Relaxed structures from a DFT study of Ge on B's site at the intrinsic stacking fault on (111) in BN (F-43m)

They can include metastable forms and reference structures, such as a clean host or a free molecule. Learned potentials proposed many of the starting structures, and made any amorphous part.

A guest at one site (B131GeN132, charge +1), relaxed in r2SCAN:
264
Lattice="7.6573 -4.4209 0 0 8.8419 0 0 0 22.9619" pbc="T T T"
N 3.829 -2.211 1.536
N 6.381 -2.21 1.536
N 0.001 0 1.534
N 2.553 0 1.535
N 5.104 0 1.534
N 1.276 2.21 1.535
N 3.829 2.21 1.535
N 6.382 2.21 1.536
N 0 4.421 1.536
N 2.553 4.42 1.534
N 5.106 4.421 1.536
N 1.276 6.631 1.536
B 5.105 -2.948 2.049
B 1.276 -0.737 2.047
B 3.829 -0.737 2.047
B 6.379 -0.736 2.046
B 0 1.473 2.047
B 2.553 1.473 2.047
B 5.105 1.473 2.047
B 1.276 3.684 2.047
B 3.829 3.684 2.047
B 6.384 3.685 2.046
B 0 5.894 2.049
B 2.553 5.892 2.046
N 5.105 -2.948 3.62
N 1.277 -0.738 3.617
N 3.828 -0.738 3.617
N 6.376 -0.734 3.614
N 0 1.475 3.617
N 2.553 1.473 3.619
N 5.106 1.475 3.617
N 1.275 3.684 3.617
N 3.83 3.684 3.617
N 6.386 3.687 3.614
N 0 5.894 3.62
N 2.553 5.889 3.614
B 6.383 -3.683 4.131
B 5.103 -1.474 4.131
B 7.648 -1.468 4.12
B 1.275 0.736 4.126
B 3.83 0.736 4.126
B 6.38 0.738 4.131
B 2.553 2.949 4.126
B 5.115 2.953 4.12
B 1.276 5.155 4.131
B 3.83 5.155 4.131
B 0.002 7.368 4.131
B 2.553 7.357 4.12
N 6.384 -3.68 5.706
N 5.1 -1.474 5.706
N 7.639 -1.463 5.682
N 1.275 0.736 5.706
N 3.831 0.736 5.706
N 6.379 0.74 5.706
N 2.553 2.949 5.706
N 5.124 2.958 5.682
N 1.274 5.153 5.706
N 3.831 5.153 5.706
N 2.553 7.346 5.682
N 0.005 7.368 5.706
B 6.37 -2.208 6.218
B 2.553 -0.043 6.174
B 5.108 -0.002 6.222
B 7.649 0.008 6.218
B 1.239 2.232 6.174
B 3.866 2.232 6.174
B 6.392 2.213 6.218
B 2.553 4.424 6.222
B 5.113 4.429 6.218
B 7.655 4.419 6.222
B 1.274 6.62 6.218
B 3.832 6.62 6.218
N 2.553 -0.18 7.734
N 1.121 2.3 7.734
N 3.985 2.3 7.734
N 6.353 -2.204 7.798
N 0.003 0.002 7.798
N 5.102 0.002 7.798
N 7.638 0.021 7.798
N 6.409 2.217 7.798
N 2.553 4.417 7.798
N 5.125 4.442 7.798
N 1.268 6.604 7.798
N 3.837 6.604 7.798
B 5.105 -2.947 8.323
B 7.594 -2.941 8.32
B 3.855 -0.796 8.32
B 6.375 -0.733 8.327
Ge 2.553 1.473 8.322
B 5.169 1.48 8.32
B 1.239 3.736 8.32
B 3.867 3.736 8.32
B 6.388 3.688 8.327
B 0 5.894 8.323
B 2.553 5.887 8.327
B 1.25 8.046 8.32
N 5.105 -2.947 9.89
N 7.656 -2.946 9.891
N 3.828 -0.74 9.891
N 6.38 -0.736 9.89
N 5.107 1.475 9.891
N 1.274 3.685 9.891
N 3.832 3.685 9.891
N 6.383 3.685 9.89
N 0 5.894 9.89
N 2.553 5.893 9.89
N 1.277 8.102 9.891
N 2.553 1.473 10.076
B 5.109 -1.478 10.426
B 7.653 -1.471 10.427
B 6.387 0.735 10.426
B 5.11 2.95 10.427
B 7.654 2.943 10.426
B 1.275 5.163 10.426
B 3.831 5.163 10.426
B 6.375 5.156 10.426
B 2.553 7.362 10.427
B 1.247 0.72 10.478
B 3.858 0.72 10.478
B 2.553 2.981 10.478
N 2.553 -1.473 11.994
N 5.107 -1.476 11.993
N 1.263 0.729 12.019
N 3.843 0.729 12.019
N 6.384 0.736 11.993
N 0.001 2.947 11.994
N 5.104 2.947 11.994
N 7.656 2.945 11.993
N 2.553 2.963 12.019
N 1.276 5.16 11.993
N 3.83 5.16 11.993
N 6.379 5.157 11.993
B 5.105 -2.948 12.528
B 7.649 -2.947 12.539
B 3.833 -0.744 12.539
B 6.382 -0.737 12.529
B 2.553 1.473 12.547
B 5.113 1.474 12.539
B 1.272 3.691 12.539
B 3.833 3.691 12.539
B 6.381 3.684 12.529
B 0 5.894 12.528
B 2.553 5.895 12.529
B 1.273 8.098 12.539
N 5.105 -2.948 14.093
N 7.655 -2.946 14.098
N 3.829 -0.74 14.098
N 6.381 -0.737 14.094
N 2.553 1.473 14.1
N 5.108 1.475 14.098
N 1.274 3.686 14.098
N 3.832 3.686 14.098
N 6.382 3.684 14.094
N 0 5.894 14.093
N 2.553 5.894 14.094
N 1.276 8.102 14.098
B 5.106 -1.475 14.624
B 7.656 -1.473 14.625
B 1.275 0.735 14.626
B 3.831 0.735 14.626
B 6.383 0.736 14.624
B 2.553 2.949 14.626
B 5.107 2.948 14.625
B 1.276 5.159 14.624
B 3.83 5.159 14.624
B 6.38 5.157 14.624
B 0 7.367 14.624
B 2.553 7.366 14.625
N 6.381 -3.685 16.177
N 2.553 -1.475 16.177
N 5.106 -1.474 16.177
N 1.276 0.736 16.177
N 3.83 0.736 16.177
N 6.382 0.736 16.177
N 0 2.947 16.177
N 2.553 2.948 16.177
N 5.106 2.947 16.177
N 1.277 5.158 16.177
N 3.829 5.158 16.177
N 0 7.367 16.177
B 3.829 -2.211 16.7
B 6.381 -2.211 16.7
B 2.553 -0.001 16.699
B 5.106 -0.001 16.699
B 1.276 2.21 16.699
B 3.829 2.21 16.699
B 6.382 2.21 16.7
B 0 4.421 16.7
B 2.553 4.422 16.699
B 5.105 4.421 16.7
B 1.276 6.631 16.7
B 0 8.841 16.699
N 3.829 -2.211 18.256
N 6.381 -2.211 18.256
N 0 0 18.256
N 2.553 0 18.256
N 5.105 0 18.256
N 1.276 2.21 18.256
N 3.829 2.21 18.256
N 6.381 2.21 18.256
N 0 4.421 18.256
N 2.553 4.421 18.256
N 5.105 4.421 18.256
N 1.276 6.631 18.256
B 5.105 -2.948 18.776
B 1.276 -0.737 18.776
B 3.829 -0.737 18.776
B 6.382 -0.737 18.776
B 0 1.473 18.776
B 2.553 1.473 18.775
B 5.105 1.473 18.776
B 1.277 3.684 18.776
B 3.829 3.684 18.776
B 6.381 3.684 18.776
B 0 5.894 18.776
B 2.553 5.894 18.776
N 5.105 -2.948 20.335
N 1.277 -0.737 20.335
N 3.829 -0.737 20.335
N 6.381 -0.737 20.335
N 0 1.473 20.335
N 2.553 1.473 20.335
N 5.105 1.473 20.335
N 1.276 3.684 20.335
N 3.829 3.684 20.335
N 6.381 3.684 20.335
N 0 5.894 20.335
N 2.553 5.894 20.335
B 6.381 -3.684 20.853
B 2.553 -1.474 20.853
B 5.105 -1.474 20.853
B 1.277 0.737 20.853
B 3.829 0.737 20.853
B 6.381 0.737 20.853
B 0 2.947 20.853
B 2.553 2.947 20.853
B 5.105 2.947 20.853
B 1.276 5.157 20.853
B 3.829 5.157 20.853
B 0 7.368 20.853
N 6.381 -3.684 22.416
N 2.553 -1.474 22.416
N 5.105 -1.474 22.416
N 1.277 0.737 22.415
N 3.829 0.737 22.415
N 6.381 0.737 22.416
N 0 2.947 22.416
N 2.553 2.947 22.415
N 5.105 2.947 22.416
N 1.276 5.157 22.416
N 3.829 5.157 22.416
N 0 7.368 22.416
B 3.829 -2.211 22.931
B 6.381 -2.211 22.931
B 0.001 0 22.93
B 2.553 0 22.93
B 5.105 0 22.93
B 1.276 2.21 22.93
B 3.829 2.21 22.93
B 6.382 2.21 22.931
B 0 4.421 22.931
B 2.553 4.42 22.93
B 5.105 4.421 22.931
B 1.276 6.631 22.931

A guest at one site (B131GeN132, charge +1), relaxed in r2SCAN:
264
Lattice="7.6573 -4.4209 0 0 8.8419 0 0 0 22.9619" pbc="T T T"
N 6.354 -2.204 1.546
N 2.553 -0.179 1.482
N 0.003 0.001 1.545
N 5.102 0.001 1.545
N 7.638 0.02 1.546
N 6.409 2.217 1.546
N 1.121 2.3 1.482
N 3.984 2.3 1.482
N 2.553 4.417 1.545
N 5.125 4.441 1.546
N 1.268 6.604 1.546
N 3.837 6.604 1.546
B 5.105 -2.948 2.071
B 7.594 -2.941 2.068
B 3.855 -0.796 2.068
B 6.375 -0.733 2.074
Ge 2.553 1.473 2.073
B 5.169 1.48 2.068
B 1.239 3.736 2.068
B 3.866 3.736 2.068
B 6.388 3.687 2.074
B 0 5.894 2.071
B 2.553 5.887 2.074
B 1.25 8.046 2.068
N 5.105 -2.948 3.639
N 7.655 -2.946 3.638
N 3.829 -0.74 3.638
N 6.381 -0.737 3.637
N 5.107 1.475 3.638
N 1.274 3.685 3.638
N 3.831 3.685 3.638
N 6.382 3.684 3.637
N 0 5.894 3.639
N 2.553 5.893 3.637
N 1.277 8.102 3.638
N 2.553 1.473 3.83
B 5.11 -1.478 4.17
B 7.653 -1.472 4.169
B 1.246 0.719 4.223
B 3.859 0.719 4.223
B 6.387 0.734 4.17
B 5.11 2.949 4.169
B 7.653 2.943 4.17
B 2.553 2.982 4.223
B 1.275 5.164 4.17
B 3.83 5.164 4.17
B 6.375 5.155 4.17
B 2.553 7.363 4.169
N 2.553 -1.474 5.724
N 5.107 -1.475 5.725
N 6.383 0.735 5.725
N 0 2.947 5.724
N 5.105 2.947 5.724
N 7.655 2.946 5.725
N 1.277 5.16 5.725
N 3.829 5.16 5.725
N 6.379 5.156 5.725
N 1.261 0.727 5.752
N 3.844 0.727 5.752
N 2.553 2.965 5.752
B 3.831 -2.21 6.252
B 6.381 -2.213 6.252
B 2.553 -0.008 6.265
B 5.115 -0.006 6.266
B 1.27 2.214 6.265
B 3.835 2.214 6.265
B 6.382 2.208 6.252
B 0.002 4.422 6.252
B 2.553 4.432 6.266
B 5.104 4.422 6.252
B 7.648 4.415 6.266
B 1.275 6.631 6.252
N 3.829 -2.21 7.806
N 6.382 -2.212 7.806
N 2.553 -0.002 7.811
N 5.11 -0.003 7.813
N 1.275 2.211 7.811
N 3.83 2.211 7.811
N 6.381 2.209 7.806
N 0.001 4.42 7.806
N 2.553 4.426 7.813
N 5.104 4.42 7.806
N 7.653 4.418 7.813
N 1.276 6.632 7.806
B 5.105 -2.948 8.331
B 7.655 -2.949 8.335
B 3.831 -0.739 8.335
B 6.384 -0.739 8.334
B 2.553 1.473 8.334
B 5.107 1.472 8.335
B 1.276 3.686 8.335
B 3.829 3.686 8.335
B 6.379 3.682 8.334
B 0 5.894 8.331
B 2.553 5.897 8.334
B 1.275 8.103 8.335
N 5.105 -2.948 9.885
N 3.829 -0.738 9.887
N 6.383 -0.738 9.887
N 0 1.473 9.887
N 2.553 1.473 9.887
N 5.106 1.473 9.887
N 1.276 3.684 9.887
N 3.829 3.684 9.887
N 6.38 3.683 9.887
N 0 5.894 9.885
N 2.553 5.896 9.887
N 1.276 8.104 9.887
B 2.553 -1.474 10.414
B 5.106 -1.474 10.414
B 1.276 0.736 10.414
B 3.829 0.736 10.414
B 6.382 0.736 10.414
B 0 2.947 10.414
B 2.553 2.947 10.414
B 5.105 2.947 10.414
B 1.276 5.158 10.414
B 3.829 5.158 10.414
B 6.381 5.157 10.414
B 0 7.367 10.414
N 6.381 -3.685 11.982
N 2.553 -1.474 11.983
N 5.105 -1.474 11.982
N 1.276 0.736 11.982
N 3.829 0.736 11.982
N 6.382 0.736 11.982
N 0 2.947 11.983
N 2.553 2.947 11.982
N 5.105 2.947 11.983
N 1.276 5.158 11.982
N 3.829 5.158 11.982
N 0 7.368 11.982
B 5.105 -2.948 12.51
B 1.276 -0.737 12.51
B 3.829 -0.737 12.51
B 6.381 -0.737 12.51
B 0 1.473 12.51
B 2.553 1.473 12.51
B 5.105 1.473 12.51
B 1.277 3.684 12.51
B 3.829 3.684 12.51
B 6.381 3.684 12.51
B 0 5.894 12.51
B 2.553 5.894 12.51
N 5.105 -2.948 14.081
N 1.276 -0.737 14.081
N 3.829 -0.737 14.081
N 6.381 -0.737 14.081
N 0 1.473 14.081
N 2.553 1.473 14.08
N 5.105 1.473 14.081
N 1.276 3.684 14.081
N 3.829 3.684 14.081
N 6.381 3.684 14.081
N 0 5.894 14.081
N 2.553 5.894 14.081
B 6.381 -3.684 14.601
B 2.553 -1.474 14.601
B 5.105 -1.474 14.601
B 1.277 0.736 14.601
B 3.829 0.736 14.601
B 6.381 0.736 14.601
B 0 2.947 14.601
B 2.553 2.947 14.601
B 5.105 2.947 14.601
B 1.276 5.157 14.601
B 3.829 5.157 14.601
B 0 7.368 14.601
N 6.381 -3.684 16.163
N 2.553 -1.474 16.164
N 5.105 -1.474 16.163
N 1.277 0.737 16.163
N 3.829 0.737 16.163
N 6.381 0.737 16.163
N 0 2.947 16.164
N 2.553 2.947 16.163
N 5.105 2.947 16.164
N 1.276 5.157 16.163
N 3.829 5.157 16.163
N 0 7.368 16.163
B 3.829 -2.211 16.679
B 6.381 -2.211 16.679
B 0.001 0 16.678
B 2.553 0 16.678
B 5.105 0 16.678
B 1.277 2.21 16.678
B 3.829 2.21 16.678
B 6.382 2.21 16.679
B 0 4.421 16.679
B 2.553 4.42 16.678
B 5.105 4.421 16.679
B 1.276 6.631 16.679
N 3.829 -2.211 18.245
N 6.381 -2.211 18.245
N 0.001 0 18.243
N 2.553 0 18.245
N 5.104 0 18.243
N 1.277 2.21 18.245
N 3.829 2.21 18.245
N 6.382 2.21 18.245
N 0 4.421 18.245
N 2.553 4.419 18.243
N 5.106 4.421 18.245
N 1.276 6.63 18.245
B 5.105 -2.948 18.759
B 1.276 -0.737 18.757
B 3.829 -0.737 18.757
B 6.379 -0.736 18.756
B 0 1.473 18.757
B 2.553 1.473 18.757
B 5.105 1.473 18.757
B 1.276 3.684 18.757
B 3.829 3.684 18.757
B 6.384 3.685 18.756
B 0 5.894 18.759
B 2.553 5.891 18.756
N 5.105 -2.948 20.33
N 1.277 -0.738 20.327
N 3.828 -0.738 20.327
N 6.376 -0.734 20.324
N 0 1.474 20.327
N 2.553 1.473 20.329
N 5.106 1.474 20.327
N 1.275 3.684 20.327
N 3.83 3.684 20.327
N 6.386 3.687 20.324
N 0 5.894 20.33
N 2.553 5.888 20.324
B 6.383 -3.683 20.84
B 5.103 -1.474 20.84
B 7.648 -1.469 20.83
B 1.275 0.736 20.835
B 3.83 0.736 20.835
B 6.38 0.738 20.84
B 2.553 2.948 20.835
B 5.115 2.952 20.83
B 1.276 5.155 20.84
B 3.83 5.155 20.84
B 0.002 7.368 20.84
B 2.553 7.357 20.83
N 6.384 -3.681 22.415
N 5.101 -1.474 22.415
N 7.639 -1.463 22.392
N 1.275 0.735 22.416
N 3.831 0.735 22.416
N 6.379 0.74 22.415
N 2.553 2.949 22.416
N 5.124 2.958 22.392
N 1.274 5.153 22.415
N 3.831 5.153 22.415
N 2.553 7.346 22.392
N 0.005 7.368 22.415
B 6.37 -2.208 22.928
B 2.553 -0.043 22.884
B 5.108 -0.002 22.932
B 7.649 0.008 22.928
B 1.24 2.231 22.884
B 3.866 2.231 22.884
B 6.392 2.213 22.928
B 2.553 4.424 22.932
B 5.113 4.429 22.928
B 7.655 4.419 22.932
B 1.274 6.62 22.928
B 3.832 6.62 22.928

A guest at one site (B131GeN132, charge +1), relaxed in r2SCAN:
264
Lattice="7.6573 -4.4209 0 0 8.8419 0 0 0 22.9619" pbc="T T T"
N 3.828 -2.21 1.553
N 6.379 -2.209 1.554
N 2.555 0.002 1.554
N 5.105 0 1.555
N 1.279 2.212 1.554
N 3.83 2.211 1.553
N 6.382 2.208 1.554
N 0.001 4.42 1.553
N 2.553 4.421 1.555
N 5.103 4.422 1.554
N 1.277 6.629 1.554
N 0.001 0 1.745
B 5.101 -2.945 2.085
B 1.307 -0.754 2.138
B 3.835 -0.739 2.086
B 6.38 -0.73 2.086
B 0.001 1.509 2.138
B 2.557 1.476 2.085
B 5.1 1.47 2.086
B 1.278 3.691 2.086
B 3.823 3.682 2.086
B 6.351 3.667 2.138
B 0.001 5.889 2.085
B 2.558 5.891 2.086
N 5.105 -2.947 3.64
N 3.831 -0.738 3.641
N 6.382 -0.734 3.641
N 2.553 1.474 3.64
N 5.103 1.473 3.641
N 1.276 3.687 3.641
N 3.827 3.683 3.641
N 0.001 5.895 3.64
N 2.555 5.894 3.641
N 1.292 -0.746 3.668
N 0.001 1.492 3.668
N 6.366 3.675 3.668
B 6.375 -3.68 4.181
B 2.563 -1.479 4.182
B 5.107 -1.472 4.168
B 1.283 0.741 4.181
B 3.83 0.735 4.168
B 6.38 0.737 4.168
B 2.552 2.949 4.168
B 5.096 2.942 4.182
B 0.001 2.959 4.182
B 1.278 5.158 4.168
B 3.829 5.156 4.168
B 0.001 7.361 4.181
N 6.38 -3.683 5.727
N 2.558 -1.476 5.729
N 5.106 -1.474 5.722
N 1.278 0.738 5.727
N 3.829 0.736 5.722
N 6.381 0.738 5.722
N 2.552 2.947 5.722
N 5.1 2.944 5.729
N 0.001 2.953 5.729
N 1.277 5.159 5.722
N 3.83 5.157 5.722
N 0.001 7.367 5.727
B 5.105 0 6.247
B 2.553 4.421 6.247
B 3.832 -2.212 6.25
B 6.381 -2.208 6.251
B 0.001 0 6.251
B 2.555 -0.001 6.251
B 1.277 2.213 6.251
B 3.827 2.209 6.25
B 6.38 2.209 6.251
B 0.001 4.424 6.25
B 5.103 4.42 6.251
B 1.279 6.63 6.251
N 3.831 -2.211 7.804
N 6.382 -2.21 7.804
N 0.001 0 7.803
N 2.554 0 7.804
N 5.105 0 7.802
N 1.277 2.211 7.804
N 3.828 2.21 7.804
N 6.381 2.21 7.804
N 0.001 4.423 7.804
N 2.553 4.421 7.802
N 5.105 4.421 7.804
N 1.277 6.631 7.804
B 5.106 -2.947 8.326
B 1.277 -0.737 8.326
B 3.83 -0.737 8.325
B 6.382 -0.736 8.325
B 0.001 1.474 8.326
B 2.553 1.474 8.326
B 5.105 1.473 8.325
B 1.277 3.685 8.325
B 3.829 3.684 8.325
B 6.381 3.684 8.326
B 0.001 5.895 8.326
B 2.554 5.894 8.325
N 5.106 -2.947 9.882
N 1.277 -0.737 9.882
N 3.829 -0.737 9.882
N 6.382 -0.736 9.882
N 0.001 1.474 9.882
N 2.553 1.474 9.882
N 5.105 1.474 9.882
N 1.277 3.684 9.882
N 3.829 3.684 9.882
N 6.382 3.684 9.882
N 0.001 5.895 9.882
N 2.553 5.894 9.882
B 6.382 -3.684 10.406
B 2.553 -1.474 10.406
B 5.106 -1.474 10.406
B 1.277 0.737 10.406
B 3.829 0.737 10.406
B 6.382 0.737 10.406
B 0.001 2.948 10.406
B 2.553 2.947 10.406
B 5.105 2.947 10.406
B 1.277 5.158 10.406
B 3.829 5.158 10.406
B 0.001 7.368 10.406
N 6.382 -3.684 11.978
N 2.553 -1.474 11.978
N 5.105 -1.474 11.978
N 1.277 0.737 11.978
N 3.829 0.737 11.978
N 6.382 0.737 11.978
N 0.001 2.947 11.978
N 2.553 2.947 11.978
N 5.105 2.947 11.978
N 1.277 5.158 11.978
N 3.829 5.158 11.978
N 0.001 7.368 11.978
B 5.105 -2.947 12.503
B 1.277 -0.737 12.503
B 3.829 -0.737 12.503
B 6.382 -0.737 12.503
B 0.001 1.474 12.503
B 2.553 1.474 12.503
B 5.105 1.474 12.503
B 1.277 3.684 12.503
B 3.829 3.684 12.503
B 6.382 3.684 12.503
B 0.001 5.895 12.503
B 2.553 5.895 12.503
N 5.105 -2.947 14.078
N 1.277 -0.737 14.077
N 3.829 -0.737 14.077
N 6.382 -0.737 14.077
N 0.001 1.474 14.077
N 2.553 1.474 14.078
N 5.105 1.474 14.077
N 1.277 3.684 14.077
N 3.829 3.684 14.077
N 6.382 3.684 14.077
N 0 5.895 14.078
N 2.553 5.895 14.077
B 6.382 -3.684 14.595
B 2.553 -1.473 14.595
B 5.105 -1.473 14.595
B 1.277 0.737 14.595
B 3.829 0.737 14.595
B 6.381 0.737 14.595
B 0 2.947 14.595
B 2.553 2.948 14.595
B 5.106 2.948 14.595
B 1.277 5.158 14.595
B 3.829 5.158 14.595
B 0 7.368 14.595
N 6.382 -3.684 16.161
N 2.552 -1.473 16.159
N 5.105 -1.473 16.161
N 1.277 0.737 16.161
N 3.83 0.737 16.161
N 6.382 0.736 16.161
N 0 2.946 16.159
N 2.553 2.948 16.161
N 5.106 2.948 16.159
N 1.277 5.157 16.161
N 3.829 5.158 16.161
N 0 7.368 16.161
B 3.827 -2.209 16.672
B 6.381 -2.21 16.672
B 0 0 16.673
B 2.553 0 16.673
B 5.105 0 16.675
B 1.277 2.211 16.673
B 3.832 2.212 16.672
B 6.381 2.21 16.673
B 0 4.418 16.672
B 2.553 4.421 16.675
B 5.105 4.421 16.673
B 1.277 6.631 16.673
N 3.824 -2.208 18.239
N 6.38 -2.21 18.243
N 0 0 18.245
N 2.553 0.001 18.243
N 5.105 0 18.246
N 1.278 2.21 18.243
N 3.834 2.213 18.239
N 6.382 2.21 18.243
N 0 4.415 18.239
N 2.553 4.421 18.246
N 5.105 4.422 18.243
N 1.276 6.63 18.243
B 5.096 -2.942 18.745
B 2.563 1.479 18.745
B 0.001 5.884 18.745
B 1.278 -0.738 18.751
B 3.828 -0.735 18.756
B 6.381 -0.739 18.756
B 0 1.475 18.751
B 5.107 1.474 18.756
B 1.278 3.682 18.756
B 3.83 3.686 18.756
B 6.38 3.683 18.751
B 2.551 5.895 18.756
N 5.087 -2.936 20.308
N 1.278 -0.738 20.332
N 3.827 -0.733 20.331
N 6.379 -0.741 20.331
N 0.001 1.476 20.332
N 2.571 1.484 20.308
N 5.11 1.474 20.331
N 1.279 3.68 20.331
N 3.832 3.688 20.331
N 6.38 3.683 20.332
N 0.001 5.873 20.308
N 2.548 5.895 20.331
B 6.345 -3.663 20.8
B 2.556 -1.475 20.847
B 5.097 -1.466 20.844
B 3.84 0.74 20.844
B 6.379 0.726 20.844
B 1.313 0.758 20.8
B 5.103 2.946 20.847
B 0.001 2.95 20.847
B 2.561 2.955 20.844
B 1.28 5.147 20.844
B 3.818 5.161 20.844
B 0.001 7.326 20.8
N 6.227 -3.594 22.36
N 2.55 -1.472 22.423
N 5.086 -1.453 22.424
N 3.857 0.743 22.424
N 6.373 0.71 22.424
N 1.432 0.826 22.36
N 0.001 2.944 22.423
N 5.108 2.949 22.423
N 2.572 2.968 22.424
N 1.285 5.131 22.424
N 3.801 5.164 22.424
N 0.001 7.189 22.36
B 6.344 -2.158 22.946
B 2.617 0.006 22.946
B 5.105 0 22.949
B 6.355 2.152 22.946
B 1.314 2.263 22.946
B 2.553 4.421 22.949
B 5.041 4.427 22.946
B 1.303 6.573 22.946
B 3.823 -2.207 22.952
Ge 0.001 0 22.951
B 3.836 2.214 22.952
B 0.001 4.413 22.952
